Relaxed structures from a DFT study of these cases:
- (benzene)(1,3-cyclohexadiene)ruthenium adsorbed on a full inhibitor layer of bis(dimethylamino)dimethylsilane (bound by SiMe2(NMe2)2 + H* → SiC4H12N* + C2H7N; 2.1 per nm²) on amorphous SiO2 with 4.1 OH per nm²
- the reaction O-H* + Ru(C6H6)(chd) → O-Ru(C6H6)(chd·H)* (Ru(C6H6)(chd) = (benzene)(1,3-cyclohexadiene)ruthenium) at a full inhibitor layer of bis(dimethylamino)dimethylsilane (bound by SiMe2(NMe2)2 + H* → SiC4H12N* + C2H7N; 2.1 per nm²) on amorphous SiO2 with 4.1 OH per nm²
- the reaction [C4H12NSi]* + Ru(C6H6)(chd) → [C4H12NSi]Ru(C6H6)* + chd (Ru(C6H6)(chd) = (benzene)(1,3-cyclohexadiene)ruthenium) at a full inhibitor layer of bis(dimethylamino)dimethylsilane (bound by SiMe2(NMe2)2 + H* → SiC4H12N* + C2H7N; 2.1 per nm²) on amorphous SiO2 with 4.1 OH per nm²
- the reaction Ru(C6H6)(chd) → Ru(C6H6)* + chd (Ru(C6H6)(chd) = (benzene)(1,3-cyclohexadiene)ruthenium) at a full inhibitor layer of bis(dimethylamino)dimethylsilane (bound by SiMe2(NMe2)2 + H* → SiC4H12N* + C2H7N; 2.1 per nm²) on amorphous SiO2 with 4.1 OH per nm²
- (benzene)(1,3-cyclohexadiene)ruthenium adsorbed on a full inhibitor layer of bis(dimethylamino)dimethylsilane (bound by SiMe2(NMe2)2 + H* → SiC4H12N* + C2H7N; 2.1 per nm²), less one molecule per cell, on amorphous SiO2 with 4.1 OH per nm²
- the reaction O-H* + Ru(C6H6)(chd) → O-Ru(C6H6)(chd·H)* (Ru(C6H6)(chd) = (benzene)(1,3-cyclohexadiene)ruthenium) at a full inhibitor layer of bis(dimethylamino)dimethylsilane (bound by SiMe2(NMe2)2 + H* → SiC4H12N* + C2H7N; 2.1 per nm²), less one molecule per cell, on amorphous SiO2 with 4.1 OH per nm²
- the reaction [C4H12NSi]* + Ru(C6H6)(chd) → [C4H12NSi]Ru(C6H6)* + chd (Ru(C6H6)(chd) = (benzene)(1,3-cyclohexadiene)ruthenium) at a full inhibitor layer of bis(dimethylamino)dimethylsilane (bound by SiMe2(NMe2)2 + H* → SiC4H12N* + C2H7N; 2.1 per nm²), less one molecule per cell, on amorphous SiO2 with 4.1 OH per nm²
- the reaction Ru(C6H6)(chd) → Ru(C6H6)* + chd (Ru(C6H6)(chd) = (benzene)(1,3-cyclohexadiene)ruthenium) at a full inhibitor layer of bis(dimethylamino)dimethylsilane (bound by SiMe2(NMe2)2 + H* → SiC4H12N* + C2H7N; 2.1 per nm²), less one molecule per cell, on amorphous SiO2 with 4.1 OH per nm²

They can include metastable forms and reference structures, such as a clean host or a free molecule. Learned potentials proposed many of the starting structures, and made any amorphous part.

A slab (C24H59N3O60RuSi32), relaxed in r2SCAN+rVV10 with the first 34 atoms held:
179
Lattice="12.0481 0 0 -0.1842 12.0409 0 0 0 30" pbc="T T F"
H 6.495 8.504 6
H 1.397 2.37 6.221
H 5.891 4.253 6.189
H 11.44 11.547 6.235
O 0.269 11.591 6.618
O 0.771 2.226 6.933
O 8.161 3.645 7.092
H 10.633 4.226 7.212
Si 6.606 3.958 7.436
Si 6.571 8.685 7.449
Si 0.771 0.764 7.654
O 7.192 10.182 7.744
H 2.94 4.14 7.884
Si 9.444 3.98 8.027
O 5.941 2.668 8.148
O 7.549 7.546 8.092
O 5.076 8.57 8.086
O 2.237 0.405 8.21
O 6.488 5.182 8.481
O 9.145 0.083 8.704
O 11.695 0.874 8.784
O 9.067 5.368 8.81
O 3.884 10.753 8.875
O 9.703 2.679 8.951
Si 7.654 6.183 8.968
Si 7.948 10.878 9.001
Si 3.326 0.06 9.346
Si 10.2 1.178 9.301
Si 4.285 9.267 9.312
O 8.806 9.659 9.647
O 2.968 8.441 9.835
O 6.863 11.426 10.101
O 5.329 9.28 10.562
O 2.308 11.819 10.685
Si 2.999 4.322 9.327
O 2.994 5.91 9.517
O 4.472 1.167 9.666
Si 5.353 2.527 9.662
O 4.356 3.746 9.985
O 1.761 3.638 10.116
O 7.312 6.469 10.52
Si 2.828 7.048 10.623
O 6.528 2.693 10.785
O 10.332 1.083 10.899
Si 9.232 9.48 11.199
O 1.386 6.834 11.351
O 10.731 9.996 11.407
O 11.726 3.281 11.546
Si 1.293 3.354 11.639
O 4.107 7.074 11.637
O 9.023 7.973 11.73
Si 7.125 11.465 11.743
O 9.066 3.188 11.792
Si 10.47 2.342 11.903
Si 4.967 8.439 11.934
O 7.91 0.888 11.989
Si 7.603 2.457 11.972
Si 7.669 7.108 11.956
Si 1.986 0.347 12.097
O 8.267 10.399 12.089
O 1.995 1.976 12.151
O 0.279 11.924 12.242
O 6.41 7.989 12.516
O 1.691 4.602 12.627
Si 11.482 10.634 12.683
Si 1.153 6.134 12.811
O 3.984 9.334 12.853
O 6.021 11.21 12.902
O 7.968 5.964 13.043
O 0.431 9.436 13.12
O 2.676 11.68 13.252
O 10.725 1.821 13.395
O 7.165 2.824 13.487
O 11.714 6.081 13.488
H 9.339 3.87 13.795
H 5.128 4.759 13.809
O 1.92 7.191 13.799
O 10.461 11.208 13.814
Si 3.345 10.365 13.93
Si 1.151 8.565 14.276
Si 10.3 0.645 14.433
H 1.977 2.762 14.386
O 9.283 4.323 14.645
Si 8.495 5.756 14.559
Si 5.975 11.324 14.584
O 8.727 0.894 14.677
H 5.138 7.719 14.68
Si 7.422 1.857 14.801
C 4.814 4.576 14.84
O 6.143 0.894 14.885
H 0.301 3.023 14.914
H 3.737 4.756 14.894
O 9.638 6.862 14.934
O 2.279 9.55 14.867
O 4.452 10.879 14.939
Si 11.242 6.642 14.972
H 4.984 3.52 15.052
C 1.337 2.961 15.249
O -0.049 8.072 15.243
H 9.177 9.957 15.523
O 6.98 10.523 15.486
H 1.621 3.946 15.64
O 7.301 5.793 15.623
C 4.994 7.457 15.729
O 11.11 0.855 15.787
H 3.503 1.35 15.794
H 3.918 7.477 15.925
Si 5.667 5.751 15.994
H 8.124 3.439 16.135
N 1.509 1.918 16.235
O 7.477 2.724 16.164
O 11.693 5.68 16.185
H 7.684 8.12 16.278
H 5.464 8.252 16.31
C 2.894 1.752 16.619
C 9.32 9.665 16.557
H 1.532 11.05 16.569
H 10.328 9.241 16.664
Si 0.256 0.971 16.907
H 3.329 2.714 16.913
H 9.549 4.826 17.047
C 8.233 8.723 16.987
H 3.815 11.051 17.067
H 5.6 0.906 17.154
H -0.019 10.576 17.23
H 9.204 11.798 17.211
H 5.528 3.24 17.347
C 0.767 11.33 17.294
H 2.986 1.078 17.473
C 9.013 10.781 17.547
N 5.398 5.313 17.636
H 2.441 5.122 17.666
H 1.486 7.871 17.653
Ru 6.931 10.382 17.653
Si 0.07 5.833 17.778
C 4.596 11.042 17.809
C 5.69 0.105 17.873
H 1.379 3.716 17.879
H 11.856 8.312 17.955
C 9.462 4.931 18.127
H 11.111 2.725 18.17
C 5.454 3.962 18.155
C 1.536 4.757 18.164
C 0.58 7.58 18.192
H 8.645 5.637 18.338
H 5.24 7.291 18.307
H 1.204 11.265 18.294
C 11.492 1.728 18.405
C 8.069 8.551 18.352
H 9.17 3.953 18.538
H 4.067 9.112 18.583
C 4.753 9.947 18.634
H 4.557 3.742 18.749
N 10.724 5.371 18.675
C 5.228 6.275 18.699
H 7.393 7.778 18.697
C 6.702 0.158 18.841
H 10.657 1.117 18.759
H 6.33 3.817 18.806
H 10.725 10.422 18.814
H 7.353 1.021 18.902
C 9.63 10.433 18.889
H 0.157 1.836 19.227
H 1.728 4.783 19.242
H 4.274 6.119 19.224
H 0.797 7.658 19.263
H 9.931 8.307 19.331
C 9.115 9.042 19.319
H 6.027 6.188 19.453
C 5.888 9.926 19.498
H 9.394 11.185 19.645
C 6.706 11.073 19.685
C 10.749 5.362 20.119
H 6.076 9.051 20.108
H 8.716 9.059 20.338
H 7.486 11.066 20.431
H 10.588 4.35 20.518
H 11.71 5.718 20.498
H 9.967 6.012 20.541

A slab (C24H59N3O60RuSi32), relaxed in r2SCAN+rVV10 with the first 34 atoms held:
179
Lattice="12.0481 0 0 -0.1842 12.0409 0 0 0 30" pbc="T T F"
H 6.495 8.504 6
H 1.397 2.37 6.221
H 5.891 4.253 6.189
H 11.44 11.547 6.235
O 0.269 11.591 6.618
O 0.771 2.226 6.933
O 8.161 3.645 7.092
H 10.633 4.226 7.212
Si 6.606 3.958 7.436
Si 6.571 8.685 7.449
Si 0.771 0.764 7.654
O 7.192 10.182 7.744
H 2.94 4.14 7.884
Si 9.444 3.98 8.027
O 5.941 2.668 8.148
O 7.549 7.546 8.092
O 5.076 8.57 8.086
O 2.237 0.405 8.21
O 6.488 5.182 8.481
O 9.145 0.083 8.704
O 11.695 0.874 8.784
O 9.067 5.368 8.81
O 3.884 10.753 8.875
O 9.703 2.679 8.951
Si 7.654 6.183 8.968
Si 7.948 10.878 9.001
Si 3.326 0.06 9.346
Si 10.2 1.178 9.301
Si 4.285 9.267 9.312
O 8.806 9.659 9.647
O 2.968 8.441 9.835
O 6.863 11.426 10.101
O 5.329 9.28 10.562
O 2.308 11.819 10.685
Si 2.998 4.323 9.327
O 2.997 5.91 9.519
O 4.472 1.166 9.666
Si 5.352 2.527 9.662
O 4.354 3.745 9.985
O 1.759 3.639 10.117
O 7.309 6.472 10.518
Si 2.829 7.049 10.624
O 6.528 2.696 10.784
O 10.331 1.082 10.898
Si 9.233 9.48 11.199
O 1.387 6.834 11.352
O 10.733 9.993 11.409
O 11.725 3.28 11.548
Si 1.292 3.354 11.639
O 4.107 7.077 11.639
O 9.022 7.974 11.729
Si 7.125 11.463 11.744
O 9.065 3.186 11.794
Si 10.469 2.339 11.903
Si 4.969 8.441 11.937
O 7.908 0.888 11.981
Si 7.602 2.455 11.97
Si 7.668 7.109 11.954
Si 1.984 0.346 12.096
O 8.27 10.401 12.089
O 1.994 1.976 12.151
O 0.277 11.923 12.239
O 6.41 7.987 12.519
O 1.689 4.602 12.627
Si 11.487 10.63 12.684
Si 1.151 6.133 12.81
O 3.988 9.336 12.859
O 6.024 11.205 12.906
O 7.973 5.96 13.033
O 0.441 9.434 13.116
O 2.673 11.679 13.252
O 10.723 1.813 13.394
O 7.162 2.817 13.486
O 11.71 6.084 13.481
H 9.334 3.867 13.78
H 5.122 4.708 13.8
O 1.919 7.188 13.801
O 10.473 11.2 13.824
Si 3.343 10.366 13.934
Si 1.152 8.563 14.277
Si 10.295 0.638 14.43
H 1.992 2.776 14.389
O 9.287 4.319 14.632
Si 8.496 5.75 14.55
Si 5.974 11.311 14.59
O 8.718 0.871 14.657
H 4.952 7.619 14.687
Si 7.424 1.846 14.797
C 4.81 4.524 14.832
O 6.147 0.884 14.89
H 0.308 3.011 14.9
H 3.734 4.71 14.889
O 9.636 6.856 14.936
O 2.281 9.546 14.871
O 4.444 10.889 14.945
H 4.974 3.467 15.041
Si 11.241 6.641 14.967
C 1.339 2.945 15.247
O -0.054 8.074 15.238
H 9.139 9.901 15.522
O 6.963 10.493 15.494
O 7.293 5.784 15.602
H 3.504 1.368 15.731
H 1.612 3.921 15.671
O 11.08 0.87 15.794
C 4.95 7.393 15.755
Si 5.664 5.696 15.987
H 8.153 3.426 16.112
H 3.906 7.414 16.083
N 1.505 1.871 16.2
O 7.501 2.716 16.157
O 11.703 5.678 16.175
H 5.483 8.209 16.247
H 7.693 8.052 16.36
C 2.887 1.689 16.583
C 9.298 9.645 16.563
H 1.552 11.05 16.59
H 10.313 9.238 16.672
Si 0.245 0.951 16.896
H 5.375 0.679 16.991
H 3.313 2.624 16.968
H 9.597 4.729 17.021
C 8.236 8.695 17.038
H -0.051 10.546 17.079
H 3.757 10.691 17.109
H 9.159 11.795 17.15
H 5.489 3.156 17.321
C 0.726 11.291 17.258
H 2.978 0.939 17.371
C 8.988 10.788 17.522
N 5.425 5.231 17.625
H 1.497 7.857 17.647
H 2.433 5.102 17.686
Ru 6.912 10.355 17.668
Si 0.064 5.833 17.772
C 4.545 10.824 17.833
C 5.359 12.001 17.778
H 1.362 3.702 17.885
H 11.872 8.314 17.957
C 5.457 3.876 18.133
C 9.472 4.882 18.091
H 11.168 2.73 18.188
C 1.519 4.743 18.172
H 8.624 5.565 18.244
C 0.591 7.575 18.19
H 5.372 7.207 18.312
H 1.071 11.168 18.288
C 11.516 1.718 18.407
C 8.092 8.57 18.411
H 9.206 3.914 18.541
C 6.569 0.194 18.704
H 7.143 1.111 18.66
N 10.699 5.401 18.652
C 5.326 6.191 18.699
H 10.66 1.133 18.754
H 4.569 3.678 18.751
H 6.345 3.703 18.76
H 7.44 7.794 18.794
H 4.219 8.935 18.796
C 4.822 9.832 18.752
H 10.726 10.486 18.765
C 9.634 10.492 18.862
H 0.186 1.787 19.229
H 4.379 6.073 19.249
H 1.695 4.768 19.252
H 0.815 7.65 19.259
H 6.14 6.065 19.43
H 9.964 8.39 19.391
C 9.139 9.113 19.35
C 5.963 9.992 19.596
C 6.696 11.207 19.636
H 9.407 11.265 19.598
C 10.687 5.443 20.097
H 6.235 9.198 20.28
H 8.742 9.17 20.368
H 7.492 11.332 20.355
H 10.569 4.438 20.529
H 11.617 5.864 20.485
H 9.861 6.063 20.474

A slab (C18H51N3O60RuSi32), relaxed in r2SCAN+rVV10 with the first 34 atoms held:
165
Lattice="12.0481 0 0 -0.1842 12.0409 0 0 0 30" pbc="T T F"
H 6.495 8.504 6
H 1.397 2.37 6.221
H 5.891 4.253 6.189
H 11.44 11.547 6.235
O 0.269 11.591 6.618
O 0.771 2.226 6.933
O 8.161 3.645 7.092
H 10.633 4.226 7.212
Si 6.606 3.958 7.436
Si 6.571 8.685 7.449
Si 0.771 0.764 7.654
O 7.192 10.182 7.744
H 2.94 4.14 7.884
Si 9.444 3.98 8.027
O 5.941 2.668 8.148
O 7.549 7.546 8.092
O 5.076 8.57 8.086
O 2.237 0.405 8.21
O 6.488 5.182 8.481
O 9.145 0.083 8.704
O 11.695 0.874 8.784
O 9.067 5.368 8.81
O 3.884 10.753 8.875
O 9.703 2.679 8.951
Si 7.654 6.183 8.968
Si 7.948 10.878 9.001
Si 3.326 0.06 9.346
Si 10.2 1.178 9.301
Si 4.285 9.267 9.312
O 8.806 9.659 9.647
O 2.968 8.441 9.835
O 6.863 11.426 10.101
O 5.329 9.28 10.562
O 2.308 11.819 10.685
Si 3.02 4.31 9.327
O 3.001 5.904 9.481
O 4.467 1.168 9.663
Si 5.362 2.52 9.659
O 4.385 3.754 9.986
O 1.806 3.61 10.138
O 7.338 6.451 10.533
Si 2.832 7.031 10.595
O 6.567 2.645 10.736
O 10.393 1.125 10.9
Si 9.174 9.487 11.225
O 1.396 6.796 11.324
O 11.759 3.334 11.547
O 10.636 10.077 11.494
O 4.113 7.045 11.605
Si 1.328 3.348 11.662
Si 7.11 11.54 11.704
O 9.072 3.22 11.758
O 9.003 7.98 11.767
O 8.026 0.897 11.927
Si 10.486 2.403 11.893
Si 7.632 2.459 11.943
Si 4.973 8.401 11.918
Si 7.673 7.065 11.987
Si 2.011 0.32 12.125
O 8.124 10.353 12.112
O 1.994 1.954 12.195
O 0.311 11.895 12.331
O 6.404 7.951 12.521
O 1.766 4.592 12.643
Si 1.201 6.122 12.802
Si 11.397 10.694 12.781
O 5.896 11.467 12.778
O 4.012 9.299 12.854
O 7.964 5.944 13.101
O 0.265 9.452 13.272
O 2.753 11.654 13.258
O 10.757 1.932 13.407
O 7.022 2.785 13.395
O 11.78 6.029 13.495
O 1.928 7.248 13.745
O 10.345 11.346 13.845
Si 3.379 10.316 13.945
H 7.837 10.083 14.103
H 3.168 2.661 14.16
H 9.866 3.837 14.16
Si 1.125 8.565 14.318
Si 10.192 0.812 14.448
Si 5.992 11.261 14.422
O 8.634 1.127 14.609
Si 8.572 5.68 14.585
O 9.181 4.185 14.738
Si 7.225 2.004 14.841
O 7.167 10.218 14.786
O 9.732 6.787 14.857
O 2.273 9.557 14.866
O 4.564 10.725 14.943
Si 11.321 6.557 14.999
H 4.236 4.787 15.06
O 6.335 0.617 15.201
C 3.409 2.767 15.208
O 0.016 7.98 15.342
H 5.694 8.09 15.252
H 2.868 0.735 15.697
C 4.008 3.951 15.712
O 10.985 0.998 15.826
O 7.465 5.757 15.754
C 3.217 1.675 16.104
Ru 5.276 2.293 16.135
H 0.708 11.518 16.114
O 11.719 5.536 16.17
H 4.615 7.03 16.171
C 5.461 7.714 16.251
H 8.535 8.702 16.313
O 7.477 2.665 16.383
H 7.614 3.622 16.371
H 2.565 6.162 16.385
H 5.15 8.576 16.844
Si 6.977 6.873 16.899
H 9.817 10.375 17.02
C 4.381 3.98 17.087
H 2.004 7.693 17.056
H 8.428 11.46 17.058
C 8.357 8.072 17.183
C 0.799 11.263 17.171
C 2.099 6.626 17.257
H 0.42 10.238 17.305
Si 10.752 0.644 17.422
H 4.949 4.827 17.449
H 9.292 7.567 17.439
H 1.866 11.25 17.419
C 3.398 1.794 17.518
H 1.045 3.327 17.48
C 9.396 11.25 17.521
Si 0.502 5.745 17.617
H 10.291 3.028 17.769
N 0.279 0.203 17.982
C 4.007 2.94 18.002
H 8.087 8.729 18.013
H 8.249 4.676 18.123
H 2.789 6.5 18.096
H 3.152 0.97 18.174
H 8.95 2.024 18.312
C 10.038 2.113 18.309
C 0.838 4.049 18.273
N 6.616 5.983 18.325
H 0.666 8.443 18.543
H 9.212 10.971 18.563
H 6.799 3.933 18.812
C 7.398 4.855 18.782
N 11.646 6.65 18.764
H 0.026 3.653 18.878
H 1.724 4.094 18.911
H 5.059 7.263 18.904
H 10.989 8.661 18.862
H 4.257 3.031 19.053
C 11.867 8.041 19.094
H 10.378 2.211 19.341
H 10.392 5.037 19.268
C 5.639 6.426 19.294
C 0.316 12.038 19.4
H 4.932 5.622 19.546
H 9.654 6.629 19.461
H 1.567 0.088 19.636
C 10.591 6.066 19.566
H -0.011 11.044 19.747
H 7.801 5.028 19.789
H 12.019 0.75 19.985
H 6.114 6.748 20.232
H 0.03 8.159 20.167
H 10.856 6.066 20.634

A slab (C12H45N3O60Si32), relaxed in r2SCAN+rVV10 with the first 34 atoms held:
152
Lattice="12.0481 0 0 -0.1842 12.0409 0 0 0 27.5" pbc="T T F"
H 6.495 8.504 6
H 1.397 2.37 6.221
H 5.891 4.253 6.189
H 11.44 11.547 6.235
O 0.269 11.591 6.618
O 0.771 2.226 6.933
O 8.161 3.645 7.092
H 10.633 4.226 7.212
Si 6.606 3.958 7.436
Si 6.571 8.685 7.449
Si 0.771 0.764 7.654
O 7.192 10.182 7.743
H 2.94 4.14 7.884
Si 9.444 3.98 8.027
O 5.941 2.668 8.148
O 7.549 7.546 8.092
O 5.076 8.57 8.086
O 2.237 0.405 8.21
O 6.488 5.182 8.481
O 9.145 0.083 8.704
O 11.695 0.874 8.784
O 9.067 5.368 8.81
O 3.884 10.753 8.875
O 9.703 2.679 8.951
Si 7.654 6.183 8.968
Si 7.948 10.878 9
Si 3.326 0.06 9.347
Si 10.2 1.178 9.301
Si 4.285 9.267 9.312
O 8.806 9.659 9.647
O 2.968 8.441 9.835
O 6.863 11.426 10.101
O 5.329 9.28 10.562
O 2.308 11.819 10.685
Si 3.019 4.3 9.336
O 3.023 5.895 9.474
O 4.476 1.162 9.663
Si 5.369 2.513 9.667
O 4.389 3.744 9.993
O 1.81 3.613 10.171
O 7.315 6.46 10.522
Si 2.851 7.026 10.584
O 6.56 2.63 10.784
O 10.336 1.069 10.901
Si 9.193 9.475 11.214
O 1.411 6.802 11.292
O 10.678 10.013 11.453
O 11.741 3.23 11.557
O 4.134 7.039 11.591
Si 1.307 3.32 11.687
O 9.01 7.967 11.742
Si 7.093 11.486 11.705
Si 10.493 2.294 11.946
O 9.077 3.143 11.868
Si 4.97 8.407 11.921
O 7.971 0.851 12.026
Si 7.605 2.414 12.005
Si 7.666 7.085 11.965
Si 2.003 0.3 12.133
O 8.153 10.344 12.105
O 1.991 1.936 12.225
O 0.298 11.863 12.311
O 6.408 7.97 12.518
O 1.647 4.592 12.664
Si 11.435 10.615 12.746
O 5.845 11.36 12.723
Si 1.124 6.141 12.752
O 3.992 9.268 12.867
O 7.958 5.953 13.057
O 0.332 9.403 13.236
O 11.636 6.209 13.286
O 2.719 11.61 13.265
O 10.78 1.77 13.437
O 7.072 2.761 13.493
H 9.329 3.871 13.609
H 4.917 5.531 13.675
O 1.888 7.173 13.767
O 10.342 11.196 13.812
Si 3.358 10.284 13.961
Si 1.12 8.515 14.338
H 7.907 10.267 14.303
Si 5.935 11.329 14.382
Si 10.282 0.64 14.486
H 4.918 3.985 14.517
O 9.3 4.227 14.507
Si 8.537 5.662 14.547
C 4.713 5.05 14.636
O 8.729 0.98 14.761
H 3.646 5.175 14.836
Si 7.378 1.884 14.863
Si 11.261 6.547 14.865
O 2.292 9.479 14.886
O 7.131 10.36 14.866
O 4.542 10.746 14.939
O 6.198 0.785 14.961
O 9.659 6.771 14.964
H 5.867 8.152 15.152
O -0.033 7.941 15.321
O 7.362 5.604 15.636
O 11.83 5.37 15.771
O 11.112 0.69 15.853
Si 5.727 5.836 15.975
H 1.836 3.328 16.101
H 7.516 3.718 16.139
C 5.482 7.668 16.051
H 4.419 7.909 16.136
H 1.751 0.64 16.208
O 7.302 2.777 16.19
H 10.078 9.595 16.295
H 0.322 2.552 16.539
H 4.226 3.515 16.733
H 2.629 11.343 16.671
H 8.823 10.731 16.805
C 1.088 3.241 16.895
H 5.996 8.132 16.896
C 1.748 11.919 16.966
H 2.501 6.104 17.122
C 9.812 10.336 17.052
N 0.6 11.033 17.084
H 10.117 3.395 17.21
Si 0.368 4.903 17.25
Si 11.062 11.705 17.159
N 5.395 5.094 17.476
H 1.768 9.361 17.544
H 9.138 4.81 17.626
C 4.684 3.846 17.664
H 1.573 2.801 17.768
C 1.661 6.107 17.823
H 2.178 0.387 17.911
H 1.281 7.128 17.88
H 0.055 9.197 17.948
C 0.895 9.894 17.935
H 5.354 3.048 18.006
C 9.915 4.124 17.997
H 9.716 9.818 18.01
H 3.886 3.968 18.408
N 11.121 4.84 18.372
H 6.589 6.479 18.515
C 10.932 0.704 18.67
H 9.897 1.056 18.687
H 11.58 1.581 18.715
C 6.036 5.554 18.691
H 2.062 5.835 18.802
H 9.496 3.585 18.855
H 10.146 6.61 19.027
H 1.126 10.182 18.974
H 6.746 4.809 19.077
C 10.867 5.853 19.375
H 5.297 5.749 19.479
H 11.096 0.116 19.577
H 11.788 6.364 19.655
H 10.448 5.397 20.28

A slab (C12H45N3O60Si32), relaxed in r2SCAN+rVV10 with the first 34 atoms held:
152
Lattice="12.0481 0 0 -0.1842 12.0409 0 0 0 27.5" pbc="T T F"
H 6.495 8.504 6
H 1.397 2.37 6.221
H 5.891 4.253 6.189
H 11.44 11.547 6.235
O 0.269 11.591 6.618
O 0.771 2.226 6.933
O 8.161 3.645 7.092
H 10.633 4.226 7.212
Si 6.606 3.958 7.436
Si 6.571 8.685 7.449
Si 0.771 0.764 7.654
O 7.192 10.182 7.743
H 2.94 4.14 7.884
Si 9.444 3.98 8.027
O 5.941 2.668 8.148
O 7.549 7.546 8.092
O 5.076 8.57 8.086
O 2.237 0.405 8.21
O 6.488 5.182 8.481
O 9.145 0.083 8.704
O 11.695 0.874 8.784
O 9.067 5.368 8.81
O 3.884 10.753 8.875
O 9.703 2.679 8.951
Si 7.654 6.183 8.968
Si 7.948 10.878 9
Si 3.326 0.06 9.347
Si 10.2 1.178 9.301
Si 4.285 9.267 9.312
O 8.806 9.659 9.647
O 2.968 8.441 9.835
O 6.863 11.426 10.101
O 5.329 9.28 10.562
O 2.308 11.819 10.685
Si 3.02 4.3 9.336
O 3.024 5.895 9.473
O 4.476 1.162 9.663
Si 5.37 2.513 9.667
O 4.39 3.744 9.993
O 1.81 3.613 10.172
O 7.315 6.46 10.521
Si 2.851 7.026 10.584
O 6.562 2.628 10.783
O 10.338 1.069 10.901
Si 9.193 9.475 11.214
O 1.412 6.8 11.293
O 10.677 10.014 11.452
O 11.742 3.231 11.559
O 4.135 7.039 11.591
Si 1.309 3.321 11.688
O 9.011 7.966 11.741
Si 7.093 11.486 11.705
Si 10.495 2.293 11.948
O 9.079 3.143 11.868
Si 4.971 8.406 11.921
O 7.973 0.85 12.026
Si 7.607 2.413 12.005
Si 7.666 7.085 11.965
Si 2.004 0.3 12.133
O 8.152 10.342 12.105
O 1.993 1.936 12.225
O 0.299 11.863 12.313
O 6.409 7.971 12.518
O 1.652 4.591 12.665
Si 11.435 10.615 12.746
O 5.845 11.361 12.722
Si 1.127 6.14 12.755
O 3.993 9.269 12.866
O 7.956 5.953 13.057
O 0.332 9.402 13.234
O 11.641 6.204 13.291
O 2.721 11.611 13.264
O 10.782 1.769 13.438
O 7.072 2.76 13.491
H 9.329 3.875 13.61
H 4.92 5.504 13.699
O 1.891 7.174 13.766
O 10.341 11.195 13.811
Si 3.36 10.285 13.961
Si 1.121 8.515 14.338
H 7.903 10.259 14.292
Si 5.936 11.329 14.382
Si 10.284 0.639 14.487
O 9.295 4.228 14.508
Si 8.536 5.665 14.548
H 4.905 3.973 14.569
C 4.71 5.042 14.668
O 8.732 0.984 14.766
Si 7.379 1.885 14.863
H 3.644 5.181 14.864
Si 11.262 6.548 14.869
O 2.292 9.482 14.885
O 7.134 10.36 14.862
O 4.543 10.746 14.939
O 6.2 0.784 14.961
O 9.66 6.775 14.957
H 5.824 8.139 15.116
O -0.033 7.943 15.319
O 7.365 5.611 15.639
O 11.823 5.377 15.786
O 11.118 0.683 15.852
Si 5.733 5.844 15.992
C 5.487 7.677 16.045
H 1.844 3.351 16.068
H 7.525 3.718 16.139
H 1.76 0.63 16.245
O 7.293 2.78 16.188
H 4.43 7.921 16.181
H 10.06 9.601 16.284
H 0.34 2.549 16.499
H 2.628 11.319 16.691
H 4.248 3.525 16.791
H 6.047 8.159 16.849
H 8.815 10.743 16.805
C 1.102 3.239 16.864
C 9.801 10.338 17.047
C 1.748 11.895 16.99
N 0.594 11.013 17.086
H 10.114 3.372 17.159
H 2.487 6.106 17.172
Si 11.061 11.697 17.159
Si 0.361 4.885 17.258
N 5.414 5.12 17.504
H 1.75 9.329 17.536
H 9.128 4.772 17.608
H 1.595 2.787 17.725
C 4.711 3.871 17.714
H 2.175 0.345 17.947
C 1.643 6.084 17.867
H 0.032 9.168 17.918
C 0.875 9.861 17.925
C 9.905 4.077 17.966
H 1.257 7.101 17.952
H 9.703 9.813 18.001
H 5.389 3.081 18.061
N 11.107 4.787 18.367
H 3.919 3.998 18.464
H 6.603 6.53 18.517
C 10.942 0.7 18.668
H 9.905 1.044 18.699
H 11.584 1.583 18.699
C 6.06 5.603 18.709
H 9.483 3.513 18.805
H 2.039 5.787 18.841
H 1.096 10.133 18.97
H 6.78 4.87 19.101
H 10.103 6.479 19.165
C 10.863 5.729 19.437
H 5.324 5.8 19.499
H 11.125 0.119 19.576
H 11.776 6.257 19.707
H 10.498 5.21 20.332
